Relaxed structures from a DFT study of these cases:
- Al on In's site with added H near the interface of amorphous HfO2 on amorphous In2O3
- Al on In's site near the interface of amorphous HfO2 on amorphous In2O3

They can include metastable forms and reference structures, such as a clean host or a free molecule. Learned potentials proposed many of the starting structures, and made any amorphous part.

A periodic cell (AlHHf40In51O158, charge +2, net moment 1 μB), relaxed in r2SCAN:
251
Lattice="11 0 0 0 11 0 0 0 26.2338" pbc="T T T"
O 10.907 9.521 0.023
Hf 5.46 5.498 0.204
Hf 7.744 8.231 0.219
O 9.533 7.209 0.277
O 5.864 9.519 0.254
O 10.977 4.59 0.401
In 9.841 0.259 0.62
O 1.101 0.854 0.577
In 1.759 5.737 0.628
O 3.845 6.527 0.608
O 7.74 0.917 0.741
O 2.727 3.718 0.994
O 2.814 9.681 1.158
In 5.75 0.393 1.389
In 0.771 2.926 1.398
In 4.395 8.358 1.466
O 3.795 1.304 1.597
O 8.683 9.426 1.69
O 6.595 7.454 1.841
O 9.927 2.007 1.888
In 10.668 8.384 1.925
In 7.959 2.875 2.016
O 5.602 4.692 2.013
O 1.407 7.264 2.142
In 2.147 0.169 2.476
O 6.12 2.08 2.651
In 4.223 3.115 2.661
O 1 4.763 2.902
O 0.203 10.214 3.106
O 8.263 4.682 3.164
O 5.615 10.188 3.219
O 1.362 1.964 3.297
In 7.42 9.065 3.312
In 6.501 5.958 3.411
O 4.262 7.516 3.435
In 10.176 5.399 3.672
O 9.843 7.489 3.734
In 2.389 6.454 3.768
In 10.313 1.412 3.908
O 8.28 1.921 4.08
O 3.514 4.523 4.149
O 2.662 10.556 4.53
In 6.353 0.914 4.551
O 4.337 1.978 4.623
In 1.593 3.601 4.64
O 7.001 7.553 4.688
O 10.423 3.463 4.818
In 4.237 9.056 4.893
O 7.863 10.315 4.952
In 0.778 9.574 5.059
O 6.41 4.946 5.329
O 2.243 8.042 5.277
In 8.283 3.615 5.39
O 1.276 5.579 5.556
O 10.719 0.464 5.714
In 8.849 7.587 5.679
In 4.79 3.677 5.781
O 9.21 5.559 5.813
In 3.198 0.869 6.135
O 6.718 2.381 6.184
O 5.072 10.669 6.185
O 1.83 2.573 6.446
O 10.29 8.874 6.498
In 8.972 10.606 6.648
O 4.629 7.917 6.73
In 6.056 6.318 6.926
In 2.644 6.697 6.942
In 10.825 4.856 6.997
O 4.225 5.201 7.189
O 4.227 2.341 7.434
In 0.326 1.589 7.543
O 9.672 3.092 7.493
O 7.438 7.875 7.452
O 1.88 10.92 7.647
In 6.032 1.409 7.869
In 5.658 9.37 7.968
O 7.388 10.778 8.068
O 1.614 4.994 8.162
O 10.106 0.107 8.409
O 1.626 7.712 8.403
In 2.983 3.557 8.535
O 7.233 5.267 8.594
O 10.245 6.173 8.557
In 0.407 9.332 8.573
O 4.7 0.052 9.013
In 8.468 7.043 9.094
In 8.618 3.459 9.324
O 1.464 2.177 9.381
O 6.646 2.453 9.58
O 5.181 8.05 9.624
In 2.647 0.363 9.657
O 9.61 8.806 9.661
In 1.134 6.127 9.841
H 4.281 7.662 9.813
In 8.638 10.782 9.977
O 10.243 4.55 10.087
O 4.033 4.16 10.189
In 5.984 4.606 10.165
O 1.377 9.934 10.436
O 9.321 1.86 10.638
O 6.725 9.91 10.694
O 2.945 7.048 10.817
In 5.59 0.75 10.858
In 0.306 2.871 11.088
O 7.806 7.399 11.067
Al 6.136 8.146 11.171
O 3.622 1.137 11.358
O 7.673 4.328 11.384
O 1.581 4.619 11.509
O 0.308 7.09 11.479
O 5.622 6.251 11.562
In 9.644 8.281 11.809
In 3.615 5.399 11.938
In 1.922 8.521 11.875
O 9.026 10.288 12.03
O 6.764 1.136 12.457
In 8.242 2.628 12.456
In 7.467 5.954 12.748
O 0.942 1.576 12.751
O 10.179 3.656 12.843
In 0.092 5.501 12.917
O 5.891 8.638 12.893
In 3.024 2.262 13.036
O 4.486 3.728 13.092
O 0.228 9.015 13.284
In 7.212 10.248 13.29
O 9.319 6.814 13.362
O 3.207 9.032 13.428
In 10.409 10.923 13.449
O 3.683 6.175 13.949
O 9.255 1.571 14.026
O 7.234 3.516 14.237
O 1.592 3.924 14.184
O 6.311 6.113 14.483
O 3.676 0.997 14.563
Hf 0.141 2.63 14.589
Hf 4.6 7.987 14.552
O 8.862 9.435 14.62
In 2.283 10.389 14.723
Hf 5.389 4.212 14.849
O 0.639 6.363 14.766
O 6.916 0.346 15.143
Hf 10.426 8.017 15.148
O 0.55 0.529 15.155
Hf 2.383 5.512 15.458
O 6.312 8.501 15.543
Hf 7.976 2.169 15.654
O 9.702 3.603 15.666
O 1.217 8.823 15.692
O 3.583 3.87 15.881
O 3.879 9.721 16.029
Hf 4.93 0.592 16.188
O 9.069 6.476 16.157
O 3.447 7.159 16.232
O 5.911 2.567 16.264
Hf 7.084 6.854 16.429
Hf 8.072 10.01 16.5
O 9.187 0.756 16.603
O 0.939 2.478 16.573
O 5.748 5.289 16.704
O 9.931 9.057 16.919
Hf 9.372 4.746 17.276
Hf 2.399 8.544 17.308
Hf 0.147 0.823 17.409
O 1.805 5.078 17.36
O 8.069 3.201 17.502
O 6.284 10.76 17.485
O 3.637 1.136 17.593
Hf 2.599 3.138 17.636
O 7.516 8.356 17.701
O 1.432 10.349 17.933
Hf 6.286 3.966 18.049
O 0.808 7.473 18.094
O 7.657 5.617 18.268
O 4.428 3.42 18.539
O 10.634 4.491 18.748
O 8.557 10.263 18.817
O 1.511 1.682 18.934
Hf 10.173 8.624 18.939
O 10.088 1.582 19.021
Hf 6.59 9.671 19.126
O 3.223 9.022 19.169
Hf 1.269 5.836 19.331
Hf 2.936 0.142 19.376
O 5.826 7.865 19.494
O 2.144 3.894 19.614
O 3.214 6.227 19.623
O 9.071 7.269 19.862
O 4.972 10.745 19.892
Hf 0.242 2.959 20.116
O 6.135 4.497 20.096
Hf 7.156 6.431 20.229
O 10.571 9.994 20.336
Hf 8.959 0.59 20.406
Hf 4.096 3.692 20.507
O 7.219 1.816 20.562
O 0.494 7.522 20.582
Hf 4.044 7.66 20.565
O 3.678 1.718 20.771
O 7.202 10.263 21.047
O 0.316 4.968 21.152
O 2 10.734 21.216
O 9.592 2.51 21.319
O 8.453 5.163 21.287
Hf 5.632 0.796 21.508
O 5.494 6.636 21.603
Hf 7.479 3.497 21.816
Hf 9.908 6.574 21.834
Hf 0.894 9.131 21.797
O 1.105 2.497 21.968
O 3.208 4.732 21.978
O 7.827 7.611 21.981
O 5.389 2.877 22.128
O 2.789 8.038 22.097
O 9.305 0.159 22.366
O 10.031 8.556 22.658
O 4.288 10.942 22.726
Hf 2.495 1.083 22.809
Hf 8.053 9.584 22.883
Hf 1.322 4.476 23.001
O 6.515 4.766 23.242
O 0.604 6.477 23.217
Hf 10.246 1.796 23.264
Hf 6.59 6.779 23.429
O 6.804 0.316 23.52
O 8.227 2.767 23.492
Hf 4.467 4.392 23.578
O 6.199 8.813 23.667
O 0.822 0.587 23.759
O 3.011 2.827 23.81
O 9.128 6.322 23.898
O 1.192 9.033 23.867
O 10.757 3.679 23.978
O 4.658 6.386 24.137
Hf 2.671 7.311 24.067
O 2.512 5.244 24.48
Hf 5.061 10.316 24.528
Hf 10.485 7.898 24.702
O 8.619 9.073 24.811
O 3.146 0.425 24.857
O 3.569 8.912 24.948
O 9.388 1.142 25.015
Hf 7.451 1.778 25.087
In 9.405 4.752 25.297
O 4.965 3.848 25.483
O 6.895 6.602 25.541
O 5.497 1.141 25.574
O 1.293 7.37 25.624
Hf 1.826 10.084 25.601
In 3.526 2.237 25.87
O 7.868 3.598 26.171

A periodic cell (AlHHf40In51O158, charge +2, net moment 1 μB), relaxed in r2SCAN:
251
Lattice="11 0 0 0 11 0 0 0 26.2338" pbc="T T T"
O 10.898 9.521 0.033
Hf 5.425 5.539 0.211
Hf 7.722 8.228 0.234
O 5.849 9.528 0.248
O 9.517 7.214 0.293
O 10.954 4.595 0.419
In 9.828 0.256 0.614
O 1.091 0.86 0.562
O 3.799 6.558 0.594
O 7.731 0.906 0.734
In 1.726 5.753 0.712
O 2.712 3.728 0.987
O 2.807 9.704 1.151
In 5.737 0.397 1.385
In 0.765 2.92 1.38
In 4.371 8.369 1.491
O 3.787 1.317 1.588
O 8.663 9.416 1.705
O 6.524 7.436 1.804
O 9.92 2.001 1.869
In 10.661 8.405 1.943
In 7.948 2.863 1.999
O 5.55 4.706 2.009
O 1.42 7.324 2.179
In 2.146 0.185 2.471
O 6.103 2.089 2.638
In 4.199 3.126 2.667
O 1.003 4.805 2.886
O 8.245 4.684 3.083
O 0.194 10.247 3.115
O 5.609 10.191 3.212
O 1.369 1.986 3.28
In 7.412 9.075 3.334
In 6.506 5.941 3.396
O 4.216 7.537 3.457
In 10.142 5.385 3.618
O 9.872 7.491 3.738
In 2.351 6.484 3.828
In 10.308 1.409 3.885
O 8.267 1.918 4.059
O 3.487 4.525 4.163
In 6.344 0.922 4.538
O 2.673 10.565 4.516
O 4.333 1.98 4.624
In 1.563 3.623 4.645
O 7.041 7.526 4.637
O 10.413 3.446 4.755
In 4.217 9.054 4.916
O 7.854 10.33 4.969
In 0.795 9.622 5.074
O 6.391 4.936 5.319
In 8.279 3.58 5.395
O 2.231 8.069 5.372
O 1.249 5.603 5.561
O 10.713 0.499 5.708
O 9.174 5.52 5.693
In 8.91 7.565 5.684
In 4.765 3.686 5.784
In 3.197 0.883 6.129
O 6.7 2.374 6.176
O 5.084 10.679 6.175
O 1.832 2.579 6.441
O 10.351 8.903 6.499
In 8.991 10.606 6.649
O 4.632 7.914 6.74
In 6.06 6.326 6.904
In 10.726 4.927 6.985
In 2.608 6.701 7.017
O 4.196 5.207 7.196
O 7.502 7.901 7.282
O 9.624 3.1 7.446
In 0.323 1.603 7.535
O 4.215 2.347 7.458
O 1.892 10.894 7.607
In 6.028 1.412 7.862
In 5.741 9.381 7.875
O 1.533 5.008 8.133
O 7.43 10.817 8.095
O 10.117 6.475 8.291
O 10.152 0.087 8.4
In 2.945 3.601 8.514
O 7.219 5.282 8.574
In 0.4 9.243 8.565
O 1.775 7.666 8.673
O 4.717 0.017 9.01
In 8.316 7.157 9.077
In 8.651 3.458 9.335
O 1.481 2.179 9.367
O 5.894 8.051 9.465
In 2.648 0.369 9.6
O 6.625 2.448 9.587
In 0.666 6.005 9.744
O 9.589 8.829 9.71
O 10.349 4.364 10.05
In 8.704 10.801 9.986
O 4.008 4.256 10.149
In 5.99 4.57 10.128
H 3.091 7.486 10.081
O 1.329 9.997 10.409
O 9.298 1.797 10.648
O 6.707 9.856 10.698
In 5.562 0.77 10.827
O 3.327 7.449 11.031
In 0.323 2.861 11.111
O 7.867 7.326 11.185
Al 6.113 7.952 11.218
O 3.607 1.164 11.325
O 7.697 4.255 11.351
O 1.626 4.734 11.503
O 0.414 7.135 11.467
O 5.659 6.166 11.561
In 9.664 8.253 11.831
In 3.626 5.439 11.918
In 1.866 8.679 11.908
O 8.949 10.237 12.073
O 6.769 1.016 12.419
In 8.249 2.552 12.436
O 0.972 1.608 12.774
In 7.594 5.838 12.753
O 10.186 3.672 12.886
O 5.818 8.604 12.874
In 3.039 2.271 13.026
In 0.184 5.499 12.957
O 4.476 3.756 13.089
O 0.197 9.02 13.306
O 9.419 6.776 13.396
In 7.157 10.154 13.365
O 3.154 9.166 13.455
In 10.305 10.869 13.548
O 3.679 6.258 13.919
O 9.257 1.573 14.038
O 7.219 3.395 14.19
O 1.59 3.968 14.192
O 6.46 5.979 14.473
O 3.691 1.043 14.586
Hf 0.138 2.655 14.581
Hf 4.5 8.079 14.56
O 8.852 9.406 14.66
Hf 5.426 4.178 14.838
O 0.68 6.378 14.824
In 2.258 10.475 14.792
O 6.922 0.332 15.157
O 0.51 0.553 15.173
Hf 10.437 7.985 15.19
Hf 2.425 5.52 15.475
O 6.272 8.468 15.477
Hf 7.985 2.163 15.678
O 9.683 3.597 15.685
O 1.21 8.858 15.71
O 3.601 3.871 15.877
O 3.875 9.746 16.039
Hf 4.936 0.614 16.212
O 9.075 6.481 16.176
O 3.443 7.19 16.238
O 5.923 2.571 16.275
Hf 7.068 6.846 16.393
Hf 8.08 10.015 16.542
O 9.193 0.753 16.621
O 0.95 2.495 16.573
O 5.728 5.298 16.69
O 9.923 9.039 16.95
Hf 9.36 4.753 17.293
Hf 2.381 8.554 17.332
Hf 0.153 0.85 17.428
O 1.833 5.092 17.369
O 8.058 3.207 17.523
O 6.288 10.781 17.501
O 3.633 1.142 17.605
Hf 2.603 3.15 17.643
O 7.454 8.363 17.671
O 1.429 10.365 17.941
Hf 6.278 3.987 18.053
O 0.807 7.475 18.102
O 7.64 5.63 18.264
O 4.43 3.419 18.547
O 10.641 4.498 18.744
O 8.553 10.248 18.823
O 1.51 1.695 18.942
O 10.082 1.591 19.027
Hf 10.183 8.628 18.968
Hf 6.576 9.671 19.138
O 3.217 9.034 19.182
Hf 1.273 5.84 19.343
Hf 2.935 0.148 19.398
O 5.817 7.872 19.514
O 2.148 3.902 19.618
O 3.209 6.25 19.629
O 9.055 7.282 19.86
O 4.97 10.749 19.904
Hf 0.24 2.967 20.126
O 6.131 4.504 20.101
Hf 7.146 6.437 20.241
Hf 8.955 0.591 20.414
O 10.569 10.008 20.356
Hf 4.101 3.684 20.518
O 7.218 1.815 20.567
O 0.485 7.534 20.589
Hf 4.037 7.669 20.592
O 3.668 1.716 20.785
O 7.204 10.261 21.05
O 0.315 4.973 21.149
O 1.996 10.731 21.224
O 9.592 2.509 21.323
O 8.456 5.164 21.281
Hf 5.64 0.793 21.529
O 5.484 6.64 21.614
Hf 7.479 3.5 21.816
Hf 9.901 6.578 21.845
Hf 0.89 9.135 21.824
O 1.103 2.499 21.971
O 3.209 4.731 21.97
O 7.824 7.608 21.988
O 5.392 2.872 22.132
O 2.774 8.036 22.12
O 9.296 0.162 22.372
O 10.022 8.559 22.669
O 4.279 10.937 22.726
Hf 2.5 1.089 22.813
Hf 8.048 9.584 22.892
Hf 1.321 4.48 23.003
O 6.511 4.772 23.23
O 0.591 6.474 23.218
Hf 10.246 1.797 23.266
Hf 6.591 6.782 23.444
O 6.792 0.32 23.506
O 8.227 2.768 23.488
Hf 4.462 4.406 23.583
O 6.188 8.817 23.662
O 0.821 0.576 23.753
O 3.014 2.833 23.806
O 9.118 6.319 23.902
O 1.175 9.021 23.893
O 10.76 3.676 23.985
Hf 2.655 7.309 24.101
O 4.661 6.396 24.157
O 2.522 5.243 24.457
Hf 5.05 10.314 24.536
Hf 10.469 7.893 24.723
O 8.599 9.068 24.82
O 3.143 0.442 24.856
O 9.382 1.132 25.007
O 3.551 8.926 24.953
Hf 7.447 1.779 25.084
In 9.398 4.748 25.299
O 4.963 3.873 25.488
O 6.899 6.594 25.538
O 5.494 1.15 25.566
O 1.262 7.331 25.639
Hf 1.814 10.112 25.6
In 3.535 2.257 25.868
O 7.871 3.578 26.155

A periodic cell (AlHHf40In51O158, charge +3), relaxed in r2SCAN:
251
Lattice="11 0 0 0 11 0 0 0 26.2338" pbc="T T T"
O 10.912 9.511 0.013
Hf 5.447 5.53 0.17
Hf 7.733 8.24 0.23
O 5.856 9.541 0.24
O 9.519 7.21 0.308
O 1.058 0.84 0.565
O 3.837 6.563 0.589
In 9.79 0.221 0.651
O 10.717 4.655 0.748
In 1.79 5.734 0.712
O 7.704 0.909 0.752
O 2.624 3.719 0.872
O 2.836 9.755 1.134
In 0.757 2.839 1.313
In 5.689 0.404 1.379
In 4.363 8.385 1.483
O 3.748 1.377 1.591
O 8.695 9.429 1.704
O 6.533 7.503 1.814
O 9.894 1.999 1.894
In 10.727 8.408 1.903
In 7.901 2.873 1.994
O 5.535 4.717 1.988
O 1.522 7.372 2.118
In 2.127 0.193 2.478
O 6.083 2.076 2.641
In 4.205 3.149 2.678
O 1.212 4.863 2.857
In 10.17 5.254 2.903
O 8.16 4.744 3.109
O 0.221 10.194 3.094
O 5.528 10.184 3.2
O 1.317 2.013 3.278
In 7.377 9.161 3.299
In 6.308 6.078 3.399
O 4.319 7.488 3.48
O 9.978 7.24 3.559
In 2.364 6.518 3.807
In 10.271 1.531 3.949
O 8.252 2.064 4.079
O 3.54 4.554 4.177
O 2.673 10.605 4.517
In 6.339 1.015 4.559
O 4.335 2.026 4.629
In 1.58 3.675 4.611
O 7.147 7.602 4.635
O 10.387 3.688 4.662
In 4.254 9.109 4.906
O 7.84 10.476 4.86
In 0.804 9.636 5.058
In 8.244 3.825 5.268
O 6.357 5.064 5.284
O 2.266 8.101 5.289
In 9.046 7.393 5.437
O 1.353 5.604 5.629
O 10.678 0.474 5.692
In 4.785 3.733 5.806
In 3.186 0.919 6.114
O 6.699 2.527 6.19
O 5.089 10.742 6.19
O 9.037 5.558 6.313
O 1.76 2.579 6.393
O 10.259 8.822 6.354
In 8.941 10.51 6.592
O 4.644 7.951 6.72
In 2.704 6.72 6.939
In 10.877 4.801 6.969
In 6.1 6.35 6.956
O 4.258 5.231 7.253
O 4.183 2.355 7.436
In 0.325 1.54 7.547
O 9.782 3.045 7.524
O 7.395 7.927 7.519
O 1.879 10.906 7.627
In 6.002 1.391 7.787
In 5.709 9.352 8.027
O 7.412 10.818 8.024
O 1.595 4.965 8.217
O 1.492 7.63 8.328
O 10.108 0.02 8.374
In 2.98 3.553 8.578
O 7.218 5.239 8.613
In 0.438 9.338 8.581
O 4.701 0.038 8.986
O 10.21 5.774 8.991
In 8.455 7.006 9.06
In 8.535 3.356 9.214
O 1.462 2.149 9.391
O 6.609 2.417 9.536
In 2.674 0.351 9.65
O 5.161 8.001 9.632
O 9.655 8.706 9.623
In 1.294 6.167 9.886
H 4.261 7.635 9.866
In 8.652 10.717 9.937
O 9.974 4.715 10.011
O 4.021 4.164 10.228
In 5.977 4.601 10.18
O 1.425 9.899 10.421
O 9.353 1.883 10.588
O 6.741 9.854 10.561
In 5.63 0.709 10.81
O 2.989 7.079 10.853
In 0.312 2.832 11.096
O 7.816 7.36 11.055
Al 6.149 8.111 11.153
O 3.668 1.118 11.336
O 7.622 4.281 11.419
O 1.54 4.604 11.447
O 0.353 7.072 11.506
O 5.623 6.241 11.58
In 9.655 8.232 11.794
In 1.928 8.537 11.928
In 3.629 5.392 11.973
O 9.037 10.248 11.996
O 6.804 1.074 12.415
In 8.248 2.601 12.445
O 0.983 1.57 12.76
O 10.185 3.637 12.793
In 7.465 5.924 12.755
In 0.104 5.481 12.944
O 5.895 8.652 12.858
In 3.066 2.216 13.016
O 4.471 3.73 13.12
O 0.229 8.997 13.293
In 7.224 10.218 13.319
O 9.322 6.786 13.359
O 3.225 9.076 13.444
In 10.38 10.882 13.482
O 3.622 6.232 13.926
O 9.271 1.563 14.018
O 7.238 3.482 14.241
O 1.565 3.965 14.171
O 6.282 6.095 14.484
O 3.696 0.997 14.579
Hf 0.158 2.62 14.582
Hf 4.601 8 14.553
O 8.885 9.448 14.62
O 0.627 6.358 14.8
In 2.289 10.402 14.76
Hf 5.406 4.18 14.876
O 6.929 0.342 15.148
O 0.549 0.522 15.159
Hf 10.436 8.006 15.164
Hf 2.386 5.517 15.466
O 6.347 8.503 15.504
Hf 7.992 2.157 15.662
O 9.714 3.595 15.654
O 1.227 8.819 15.708
O 3.58 3.871 15.879
O 3.897 9.714 16.044
Hf 4.943 0.587 16.207
O 9.055 6.467 16.151
O 3.473 7.158 16.237
O 5.923 2.554 16.283
Hf 7.079 6.846 16.428
Hf 8.075 9.999 16.516
O 9.201 0.741 16.611
O 0.956 2.473 16.565
O 5.763 5.266 16.714
O 9.918 9.02 16.933
Hf 9.382 4.74 17.271
Hf 2.414 8.535 17.324
Hf 0.156 0.828 17.422
O 1.815 5.079 17.371
O 8.088 3.194 17.502
O 6.303 10.764 17.495
O 3.637 1.129 17.601
Hf 2.605 3.137 17.643
O 7.473 8.349 17.704
O 1.428 10.34 17.946
Hf 6.306 3.953 18.067
O 0.824 7.468 18.105
O 7.668 5.609 18.275
O 4.436 3.416 18.542
O 10.64 4.483 18.749
O 8.569 10.244 18.83
O 1.512 1.681 18.94
O 10.089 1.579 19.036
Hf 10.196 8.622 18.959
Hf 6.594 9.671 19.142
O 3.234 9.02 19.186
Hf 1.277 5.829 19.338
Hf 2.94 0.139 19.388
O 5.832 7.873 19.54
O 2.148 3.888 19.622
O 3.221 6.224 19.63
O 9.081 7.267 19.862
O 4.982 10.764 19.891
Hf 0.24 2.959 20.128
O 6.145 4.495 20.103
Hf 7.165 6.426 20.231
Hf 8.971 0.582 20.425
O 10.575 9.992 20.365
Hf 4.1 3.695 20.508
O 7.235 1.817 20.575
O 0.503 7.523 20.591
Hf 4.045 7.649 20.591
O 3.668 1.721 20.789
O 7.213 10.268 21.06
O 0.312 4.955 21.16
O 2.002 10.724 21.227
O 9.6 2.509 21.347
O 8.46 5.161 21.294
Hf 5.64 0.803 21.513
O 5.493 6.61 21.623
Hf 7.498 3.495 21.832
Hf 9.918 6.57 21.835
Hf 0.9 9.122 21.821
O 1.085 2.495 22.004
O 3.204 4.735 21.972
O 7.837 7.608 21.987
O 5.402 2.882 22.127
O 2.791 8.027 22.126
O 9.316 0.165 22.395
O 10.035 8.549 22.673
O 4.297 10.938 22.722
Hf 2.509 1.083 22.801
Hf 8.061 9.583 22.892
Hf 1.329 4.47 23.017
O 0.608 6.462 23.207
Hf 10.26 1.796 23.296
O 6.535 4.762 23.258
Hf 6.604 6.778 23.432
O 6.811 0.321 23.53
O 8.264 2.786 23.522
Hf 4.478 4.403 23.562
O 6.2 8.812 23.666
O 0.837 0.56 23.776
O 3.031 2.831 23.782
O 9.139 6.304 23.911
O 1.186 8.994 23.903
O 10.822 3.662 24.131
Hf 2.663 7.297 24.099
O 4.679 6.387 24.172
O 2.538 5.233 24.465
Hf 5.058 10.306 24.532
Hf 10.476 7.88 24.718
O 3.154 0.446 24.843
O 8.613 9.067 24.822
O 9.389 1.126 25.042
O 3.546 8.921 24.96
Hf 7.452 1.76 25.084
In 9.362 4.748 25.323
O 4.964 3.865 25.473
O 6.928 6.599 25.542
O 5.487 1.15 25.569
O 1.238 7.25 25.63
Hf 1.813 10.132 25.569
In 3.553 2.263 25.832
O 7.83 3.588 26.173

A periodic cell (AlHHf40In51O158, charge +3), relaxed in r2SCAN:
251
Lattice="11 0 0 0 11 0 0 0 26.2338" pbc="T T T"
O 10.888 9.496 0.034
Hf 7.718 8.168 0.212
Hf 5.604 5.479 0.336
O 9.524 7.158 0.272
O 5.856 9.487 0.265
O 0.012 4.57 0.42
In 1.856 5.667 0.491
In 9.827 0.243 0.615
O 1.082 0.814 0.591
O 3.917 6.46 0.551
O 7.737 0.903 0.741
O 2.724 3.675 1.009
O 2.769 9.6 1.188
In 5.752 0.351 1.4
In 0.769 2.885 1.399
In 4.391 8.296 1.446
O 3.789 1.258 1.603
O 6.512 7.212 1.671
O 8.664 9.357 1.679
O 9.915 1.981 1.894
In 10.696 8.337 1.909
In 7.937 2.861 2.045
O 5.579 4.601 2.115
O 1.438 7.127 2.095
In 2.144 0.14 2.486
O 6.112 2.012 2.669
In 4.196 3.055 2.71
O 0.979 4.778 2.933
O 8.231 4.692 3.106
O 0.218 10.169 3.093
O 5.629 10.144 3.225
O 1.379 1.964 3.291
In 7.49 9.15 3.347
O 4.263 7.484 3.43
In 6.47 5.939 3.462
In 10.12 5.368 3.642
In 2.395 6.426 3.819
O 9.985 7.479 3.752
In 10.297 1.397 3.91
O 8.264 1.96 4.098
O 3.482 4.494 4.182
O 7.122 7.565 4.548
O 2.684 10.534 4.525
In 6.336 0.914 4.581
O 4.333 1.977 4.656
In 1.57 3.591 4.683
O 10.429 3.42 4.75
In 4.252 9.028 4.898
O 7.896 10.392 4.966
In 0.796 9.574 5.067
O 2.247 8.024 5.313
O 6.391 4.984 5.407
In 8.272 3.586 5.466
O 1.266 5.573 5.58
O 10.716 0.455 5.703
O 9.213 5.5 5.7
In 8.925 7.536 5.676
In 4.783 3.681 5.827
In 3.203 0.846 6.149
O 6.684 2.376 6.207
O 5.105 10.662 6.183
O 1.83 2.545 6.455
O 10.364 8.87 6.512
O 4.615 7.894 6.719
In 8.991 10.558 6.685
In 10.745 4.917 7.02
In 2.611 6.696 7.012
In 6.021 6.311 7.088
O 4.174 5.175 7.247
O 7.532 7.871 7.234
O 9.619 3.096 7.423
In 0.319 1.576 7.54
O 4.204 2.315 7.481
O 1.881 10.869 7.612
In 6.012 1.36 7.872
In 5.723 9.312 7.953
O 7.414 10.762 8.123
O 1.54 4.999 8.153
O 10.094 6.437 8.343
O 10.131 0.088 8.413
In 2.952 3.588 8.544
O 7.265 5.202 8.594
In 0.389 9.247 8.583
O 1.758 7.661 8.659
O 4.714 10.955 9.011
In 8.271 7.164 9.09
In 8.629 3.454 9.321
O 5.937 7.768 9.34
O 1.48 2.162 9.367
In 2.657 0.348 9.595
O 6.616 2.426 9.581
O 9.566 8.831 9.702
In 0.691 6.009 9.765
O 10.362 4.348 10.006
In 8.656 10.797 10.01
H 3.104 7.516 10.074
O 4.013 4.236 10.181
In 5.993 4.572 10.158
O 1.321 9.998 10.409
O 9.288 1.816 10.637
In 5.593 0.763 10.828
O 6.664 9.898 10.876
O 3.34 7.492 11.023
In 0.323 2.845 11.099
Al 6.103 8.015 11.13
O 7.857 7.37 11.202
O 3.628 1.142 11.294
O 7.713 4.301 11.356
O 1.624 4.765 11.486
O 0.401 7.151 11.473
O 5.654 6.18 11.571
In 9.656 8.28 11.827
In 3.628 5.468 11.913
In 1.847 8.689 11.91
O 8.998 10.288 12.073
In 8.252 2.6 12.431
O 6.706 1.179 12.475
O 1.04 1.674 12.773
In 7.546 5.898 12.752
O 10.192 3.683 12.853
O 5.799 8.538 12.912
In 3.093 2.258 12.97
In 0.186 5.511 12.957
O 4.469 3.78 13.098
In 7.093 10.22 13.174
O 0.175 9.018 13.319
O 9.41 6.782 13.399
O 3.122 9.163 13.466
In 10.224 10.832 13.655
O 3.666 6.266 13.922
O 9.261 1.608 14.03
O 7.233 3.468 14.222
O 1.546 4.05 14.202
O 6.428 6.023 14.496
Hf 4.493 8.076 14.533
O 3.695 1.053 14.567
Hf 0.156 2.67 14.554
O 8.789 9.384 14.626
Hf 5.411 4.191 14.845
O 0.682 6.429 14.818
In 2.242 10.505 14.766
O 6.903 0.327 15.118
O 0.506 0.579 15.165
Hf 10.379 7.951 15.153
Hf 2.407 5.534 15.477
O 6.224 8.462 15.574
Hf 7.974 2.176 15.651
O 9.697 3.592 15.684
O 1.125 8.918 15.726
O 3.584 3.883 15.88
O 3.836 9.771 16.033
Hf 4.925 0.624 16.189
O 9.051 6.453 16.153
O 3.393 7.221 16.232
O 5.908 2.571 16.266
Hf 7.051 6.812 16.393
Hf 8.039 10.036 16.481
O 9.186 0.74 16.591
O 0.967 2.513 16.558
O 5.703 5.289 16.707
O 9.872 8.997 16.925
Hf 9.363 4.74 17.283
Hf 2.357 8.591 17.312
Hf 0.136 0.896 17.426
O 1.816 5.106 17.374
O 8.052 3.204 17.508
O 6.279 10.783 17.487
O 3.622 1.147 17.599
Hf 2.6 3.175 17.645
O 7.511 8.383 17.648
O 1.355 10.383 17.963
Hf 6.273 3.976 18.058
O 0.798 7.498 18.094
O 7.634 5.633 18.25
O 4.427 3.417 18.559
O 10.635 4.513 18.75
O 8.559 10.272 18.821
O 1.504 1.73 18.942
O 10.069 1.626 19.028
Hf 10.19 8.659 18.965
O 3.209 9.086 19.136
Hf 6.589 9.71 19.138
Hf 1.265 5.864 19.333
Hf 2.93 0.189 19.391
O 5.832 7.892 19.423
O 2.151 3.934 19.631
O 3.196 6.293 19.609
O 9.05 7.316 19.843
O 4.969 10.749 19.923
Hf 0.237 2.995 20.133
O 6.134 4.51 20.101
Hf 7.159 6.448 20.211
Hf 8.958 0.612 20.424
O 10.557 10.038 20.366
Hf 4.099 3.705 20.53
Hf 4.032 7.735 20.52
O 7.216 1.836 20.576
O 0.473 7.562 20.572
O 3.678 1.736 20.781
O 7.21 10.283 21.057
O 0.306 4.992 21.159
O 1.987 10.775 21.222
O 9.593 2.529 21.337
O 8.461 5.183 21.257
Hf 5.639 0.816 21.54
O 5.493 6.706 21.516
Hf 7.476 3.526 21.818
Hf 9.908 6.594 21.838
Hf 0.886 9.169 21.805
O 1.11 2.532 21.981
O 3.209 4.749 21.996
O 7.829 7.617 21.993
O 5.388 2.885 22.149
O 2.786 8.111 22.056
O 9.294 0.188 22.39
O 10.027 8.576 22.664
O 4.275 10.973 22.747
Hf 2.487 1.109 22.829
Hf 8.058 9.602 22.897
Hf 1.327 4.494 23.003
O 6.482 4.822 23.18
O 0.68 6.526 23.173
Hf 10.24 1.832 23.282
Hf 6.502 6.838 23.384
O 6.798 0.351 23.531
O 8.214 2.818 23.515
Hf 4.467 4.416 23.612
O 6.177 8.865 23.637
O 0.809 0.62 23.768
O 3.022 2.844 23.831
O 9.244 6.31 23.892
O 1.181 9.068 23.869
O 10.769 3.707 24.002
O 4.575 6.457 23.965
Hf 2.652 7.342 24.015
O 2.499 5.256 24.518
Hf 5.043 10.334 24.538
Hf 10.483 7.902 24.699
O 8.598 9.047 24.817
O 3.132 0.434 24.89
O 3.555 8.925 24.945
O 9.38 1.175 25.03
Hf 7.444 1.804 25.099
In 9.411 4.78 25.34
O 6.901 6.579 25.427
O 4.996 3.899 25.509
O 5.496 1.148 25.595
O 1.295 7.382 25.622
Hf 1.82 10.076 25.618
In 3.57 2.249 25.882
O 7.839 3.641 26.206
